Relaxed surfaces of SrAu2Zn9 (I41/amd)

Miller indices refer to the conventional cell with roughly a = 10.9 Å, c = 7.0 Å. A slab's termination, or an adsorbate's site, needn't be the most stable one. Unless it was free, the lattice is the bulk crystal's, which may come from another functional.

A (110) slab with Cl added as an adsorbate (16 Au, 1 Cl, 8 Sr and 72 Zn atoms), relaxed in RPBE with the first 50 atoms held:
97
Lattice="7.1057 0 0 0 15.6402 0 0 0 31.0402" pbc="T T F"
Sr 6.217 9.775 6.636
Zn 2.665 9.775 6.679
Zn 3.99 7.26 7.079
Zn 1.34 12.29 7.079
Zn 4.586 4.659 7.436
Zn 0.743 14.891 7.436
Zn 6.508 6.563 7.587
Zn 5.927 12.987 7.587
Zn 2.059 5.338 7.737
Zn 3.27 14.212 7.737
Au 1.603 7.894 8.214
Au 3.726 11.656 8.214
Au 6.961 4.103 8.549
Au 5.474 15.447 8.549
Zn 0.446 1.44 8.94
Zn 4.883 2.47 8.94
Zn 4.053 9.044 9.125
Zn 1.276 10.506 9.125
Zn 3.016 0.657 9.421
Zn 2.313 3.253 9.421
Zn 6.583 8.434 9.748
Zn 5.852 11.117 9.748
Sr 4.409 5.837 10.463
Zn 0.822 5.936 10.459
Zn 4.508 13.614 10.459
Sr 0.92 13.713 10.463
Zn 2.243 8.427 10.959
Zn 3.086 11.123 10.959
Zn 5.885 0.655 11.118
Zn 6.55 3.255 11.118
Zn 1.315 1.345 11.614
Zn 4.014 2.565 11.614
Zn 4.781 9.049 11.717
Zn 0.548 10.501 11.717
Au 1.822 3.988 12.176
Au 3.507 15.562 12.176
Au 0.022 7.901 12.389
Au 5.307 11.65 12.389
Zn 6.618 5.211 12.964
Zn 2.323 6.572 12.967
Zn 3.006 12.979 12.967
Zn 5.817 14.339 12.964
Zn 4.085 4.514 13.567
Zn 1.244 15.036 13.567
Zn 4.856 7.185 13.67
Zn 0.473 12.365 13.67
Zn 2.665 1.955 14.201
Sr 6.217 1.955 14.279
Sr 2.665 9.775 14.261
Zn 6.217 9.775 14.339
Zn 1.301 4.553 14.877
Zn 4.028 14.997 14.877
Zn 0.533 7.204 14.967
Zn 4.796 12.346 14.967
Zn 5.87 5.143 15.57
Zn 3.071 6.509 15.577
Zn 2.258 13.042 15.577
Zn 6.565 14.407 15.57
Au 1.767 0.101 16.148
Au 3.562 3.809 16.148
Au 5.378 7.729 16.363
Au 7.057 11.821 16.363
Zn 4.117 1.223 16.87
Zn 1.213 2.687 16.87
Zn 0.457 9.169 16.92
Zn 4.872 10.381 16.92
Zn 3.002 8.476 17.41
Zn 2.328 11.074 17.41
Zn 6.627 0.626 17.597
Zn 5.808 3.284 17.597
Zn 4.416 5.757 18.083
Sr 0.87 5.901 18.057
Sr 4.46 13.649 18.057
Zn 0.913 13.793 18.083
Zn 2.287 0.631 18.821
Zn 3.042 3.279 18.821
Zn 5.877 8.481 19.108
Zn 6.558 11.07 19.108
Zn 4.803 1.233 19.505
Zn 0.526 2.677 19.505
Zn 1.335 9.268 19.562
Zn 3.995 10.282 19.562
Au 3.427 7.634 19.979
Au 1.903 11.916 19.979
Au 0.137 0.053 20.305
Au 5.192 3.857 20.305
Zn 5.616 6.417 20.813
Zn 6.819 13.133 20.813
Zn 3.013 5.186 20.997
Zn 2.317 14.365 20.997
Zn 1.049 7.136 21.076
Zn 4.28 12.414 21.076
Zn 0.485 4.573 21.366
Zn 4.844 14.978 21.366
Zn 6.217 1.955 21.821
Sr 2.665 1.955 22.06
Cl 6.217 1.955 24.09

A (110) slab with Cl added as an adsorbate (16 Au, 1 Cl, 8 Sr and 72 Zn atoms), relaxed in RPBE with the first 50 atoms held:
97
Lattice="7.1057 0 0 0 15.6402 0 0 0 31.0402" pbc="T T F"
Sr 6.217 9.775 6.636
Zn 2.665 9.775 6.679
Zn 3.99 7.26 7.079
Zn 1.34 12.29 7.079
Zn 4.586 4.659 7.436
Zn 0.743 14.891 7.436
Zn 6.508 6.563 7.587
Zn 5.927 12.987 7.587
Zn 2.059 5.338 7.737
Zn 3.27 14.212 7.737
Au 1.603 7.894 8.214
Au 3.726 11.656 8.214
Au 6.961 4.103 8.549
Au 5.474 15.447 8.549
Zn 0.446 1.44 8.94
Zn 4.883 2.47 8.94
Zn 4.053 9.044 9.125
Zn 1.276 10.506 9.125
Zn 3.016 0.657 9.421
Zn 2.313 3.253 9.421
Zn 6.583 8.434 9.748
Zn 5.852 11.117 9.748
Sr 4.409 5.837 10.463
Zn 0.822 5.936 10.459
Zn 4.508 13.614 10.459
Sr 0.92 13.713 10.463
Zn 2.243 8.427 10.959
Zn 3.086 11.123 10.959
Zn 5.885 0.655 11.118
Zn 6.55 3.255 11.118
Zn 1.315 1.345 11.614
Zn 4.014 2.565 11.614
Zn 4.781 9.049 11.717
Zn 0.548 10.501 11.717
Au 1.822 3.988 12.176
Au 3.507 15.562 12.176
Au 0.022 7.901 12.389
Au 5.307 11.65 12.389
Zn 6.618 5.211 12.964
Zn 2.323 6.572 12.967
Zn 3.006 12.979 12.967
Zn 5.817 14.339 12.964
Zn 4.085 4.514 13.567
Zn 1.244 15.036 13.567
Zn 4.856 7.185 13.67
Zn 0.473 12.365 13.67
Zn 2.665 1.955 14.201
Sr 6.217 1.955 14.279
Sr 2.665 9.775 14.261
Zn 6.217 9.775 14.339
Zn 1.301 4.547 14.881
Zn 4.023 15.001 14.872
Zn 0.528 7.203 14.965
Zn 4.79 12.347 14.967
Zn 5.873 5.142 15.581
Zn 3.066 6.518 15.565
Zn 2.259 13.044 15.578
Zn 6.559 14.398 15.56
Au 1.759 0.101 16.155
Au 3.56 3.824 16.158
Au 7.054 11.808 16.349
Au 5.375 7.734 16.363
Zn 4.104 1.239 16.834
Zn 1.212 2.698 16.895
Zn 0.453 9.168 16.925
Zn 4.866 10.384 16.925
Zn 2.999 8.487 17.401
Zn 2.327 11.079 17.409
Zn 6.613 0.632 17.561
Zn 5.791 3.313 17.641
Zn 4.397 5.77 18.075
Sr 0.883 5.9 18.05
Sr 4.463 13.654 18.073
Zn 0.917 13.77 18.058
Zn 2.285 0.659 18.812
Zn 3.075 3.287 18.853
Zn 5.887 8.465 19.125
Zn 6.56 11.06 19.097
Zn 4.806 1.199 19.461
Zn 0.493 2.655 19.507
Zn 1.345 9.282 19.564
Zn 4.005 10.294 19.579
Au 3.425 7.642 19.964
Au 1.898 11.926 19.972
Au 0.123 0 20.232
Au 5.208 3.714 20.492
Zn 5.579 6.349 20.777
Zn 6.793 13.108 20.828
Zn 3.028 5.169 20.92
Zn 2.338 14.377 20.945
Zn 1.032 7.154 21.049
Zn 4.259 12.442 21.107
Zn 0.479 4.604 21.301
Zn 4.849 14.998 21.475
Zn 6.13 1.709 21.971
Sr 2.579 1.92 22.069
Cl 0.404 2.029 23.923

A (110) slab with OH added as an adsorbate (16 Au, 1 H, 1 O, 8 Sr and 72 Zn atoms), relaxed in RPBE with the first 50 atoms held:
98
Lattice="7.1057 0 0 0 15.6402 0 0 0 31.0402" pbc="T T F"
Sr 6.217 9.775 6.636
Zn 2.665 9.775 6.679
Zn 3.99 7.26 7.079
Zn 1.34 12.29 7.079
Zn 4.586 4.659 7.436
Zn 0.743 14.891 7.436
Zn 6.508 6.563 7.587
Zn 5.927 12.987 7.587
Zn 2.059 5.338 7.737
Zn 3.27 14.212 7.737
Au 1.603 7.894 8.214
Au 3.726 11.656 8.214
Au 6.961 4.103 8.549
Au 5.474 15.447 8.549
Zn 0.446 1.44 8.94
Zn 4.883 2.47 8.94
Zn 4.053 9.044 9.125
Zn 1.276 10.506 9.125
Zn 3.016 0.657 9.421
Zn 2.313 3.253 9.421
Zn 6.583 8.434 9.748
Zn 5.852 11.117 9.748
Sr 4.409 5.837 10.463
Zn 0.822 5.936 10.459
Zn 4.508 13.614 10.459
Sr 0.92 13.713 10.463
Zn 2.243 8.427 10.959
Zn 3.086 11.123 10.959
Zn 5.885 0.655 11.118
Zn 6.55 3.255 11.118
Zn 1.315 1.345 11.614
Zn 4.014 2.565 11.614
Zn 4.781 9.049 11.717
Zn 0.548 10.501 11.717
Au 1.822 3.988 12.176
Au 3.507 15.562 12.176
Au 0.022 7.901 12.389
Au 5.307 11.65 12.389
Zn 6.618 5.211 12.964
Zn 2.323 6.572 12.967
Zn 3.006 12.979 12.967
Zn 5.817 14.339 12.964
Zn 4.085 4.514 13.567
Zn 1.244 15.036 13.567
Zn 4.856 7.185 13.67
Zn 0.473 12.365 13.67
Zn 2.665 1.955 14.201
Sr 6.217 1.955 14.279
Sr 2.665 9.775 14.261
Zn 6.217 9.775 14.339
Zn 1.301 4.546 14.88
Zn 4.023 15.005 14.873
Zn 0.528 7.205 14.964
Zn 4.789 12.347 14.966
Zn 5.87 5.145 15.58
Zn 3.066 6.522 15.561
Zn 2.261 13.042 15.578
Zn 6.559 14.393 15.556
Au 1.757 0.097 16.16
Au 3.554 3.833 16.165
Au 7.054 11.799 16.342
Au 5.376 7.741 16.357
Zn 4.093 1.248 16.839
Zn 1.214 2.694 16.899
Zn 0.455 9.165 16.931
Zn 4.863 10.385 16.929
Zn 3 8.487 17.403
Zn 2.327 11.079 17.414
Zn 6.598 0.641 17.535
Zn 5.784 3.319 17.644
Sr 0.888 5.895 18.042
Zn 0.923 13.752 18.046
Zn 4.397 5.779 18.068
Sr 4.465 13.655 18.076
Zn 2.282 0.659 18.822
Zn 3.082 3.283 18.871
Zn 5.891 8.456 19.13
Zn 6.56 11.054 19.095
Zn 4.805 1.195 19.476
Zn 0.478 2.645 19.5
Zn 1.348 9.275 19.568
Zn 4.01 10.293 19.587
Au 3.43 7.639 19.966
Au 1.891 11.913 19.983
Au 0.086 15.602 20.174
Au 5.218 3.676 20.541
Zn 5.577 6.324 20.763
Zn 6.779 13.087 20.848
Zn 3.039 5.157 20.916
Zn 2.323 14.376 20.92
Zn 1.033 7.146 21.036
Zn 4.243 12.449 21.12
Zn 0.486 4.605 21.286
Zn 4.827 15.001 21.504
Zn 6.155 1.658 22.024
Sr 2.52 1.907 22.083
O 0.516 1.883 23.4
H 0.244 1.536 24.263

A (110) slab (16 Au, 8 Sr and 72 Zn atoms), relaxed in RPBE with the first 50 atoms held:
96
Lattice="7.1057 0 0 0 15.6402 0 0 0 31.0402" pbc="T T F"
Sr 6.217 9.775 6.636
Zn 2.665 9.775 6.679
Zn 3.99 7.26 7.079
Zn 1.34 12.29 7.079
Zn 4.586 4.659 7.436
Zn 0.743 14.891 7.436
Zn 6.508 6.563 7.587
Zn 5.927 12.987 7.587
Zn 2.059 5.338 7.737
Zn 3.27 14.212 7.737
Au 1.603 7.894 8.214
Au 3.726 11.656 8.214
Au 6.961 4.103 8.549
Au 5.474 15.447 8.549
Zn 0.446 1.44 8.94
Zn 4.883 2.47 8.94
Zn 4.053 9.044 9.125
Zn 1.276 10.506 9.125
Zn 3.016 0.657 9.421
Zn 2.313 3.253 9.421
Zn 6.583 8.434 9.748
Zn 5.852 11.117 9.748
Sr 4.409 5.837 10.463
Zn 0.822 5.936 10.459
Zn 4.508 13.614 10.459
Sr 0.92 13.713 10.463
Zn 2.243 8.427 10.959
Zn 3.086 11.123 10.959
Zn 5.885 0.655 11.118
Zn 6.55 3.255 11.118
Zn 1.315 1.345 11.614
Zn 4.014 2.565 11.614
Zn 4.781 9.049 11.717
Zn 0.548 10.501 11.717
Au 1.822 3.988 12.176
Au 3.507 15.562 12.176
Au 0.022 7.901 12.389
Au 5.307 11.65 12.389
Zn 6.618 5.211 12.964
Zn 2.323 6.572 12.967
Zn 3.006 12.979 12.967
Zn 5.817 14.339 12.964
Zn 4.085 4.514 13.567
Zn 1.244 15.036 13.567
Zn 4.856 7.185 13.67
Zn 0.473 12.365 13.67
Zn 2.665 1.955 14.201
Sr 6.217 1.955 14.279
Sr 2.665 9.775 14.261
Zn 6.217 9.775 14.339
Zn 1.308 4.554 14.873
Zn 4.02 15 14.87
Zn 0.534 7.209 14.97
Zn 4.791 12.342 14.972
Zn 5.878 5.158 15.569
Zn 3.066 6.521 15.576
Zn 2.263 13.033 15.574
Zn 6.553 14.394 15.566
Au 1.749 0.085 16.154
Au 3.577 3.827 16.156
Au 5.375 7.746 16.356
Au 7.057 11.807 16.355
Zn 4.104 1.223 16.827
Zn 1.223 2.69 16.835
Zn 0.459 9.169 16.937
Zn 4.869 10.386 16.94
Zn 3.002 8.481 17.428
Zn 2.328 11.075 17.424
Zn 6.638 0.611 17.591
Zn 5.799 3.306 17.593
Zn 4.396 5.801 18.085
Sr 0.86 5.903 18.076
Zn 0.934 13.748 18.075
Sr 4.467 13.655 18.079
Zn 2.296 0.622 18.798
Zn 3.036 3.293 18.801
Zn 5.862 8.481 19.112
Zn 6.572 11.069 19.116
Zn 4.825 1.221 19.418
Zn 0.507 2.689 19.433
Zn 1.327 9.258 19.594
Zn 4.003 10.295 19.594
Au 3.413 7.627 19.998
Au 1.915 11.923 19.998
Au 0.177 0.062 20.333
Au 5.162 3.847 20.331
Zn 5.618 6.408 20.816
Zn 6.814 13.146 20.809
Zn 2.959 5.172 20.976
Zn 2.367 14.375 20.99
Zn 1.038 7.085 21.105
Zn 4.289 12.467 21.113
Zn 0.439 4.48 21.481
Zn 4.888 15.07 21.464
Zn 6.212 1.949 21.841
Sr 2.667 1.952 21.901
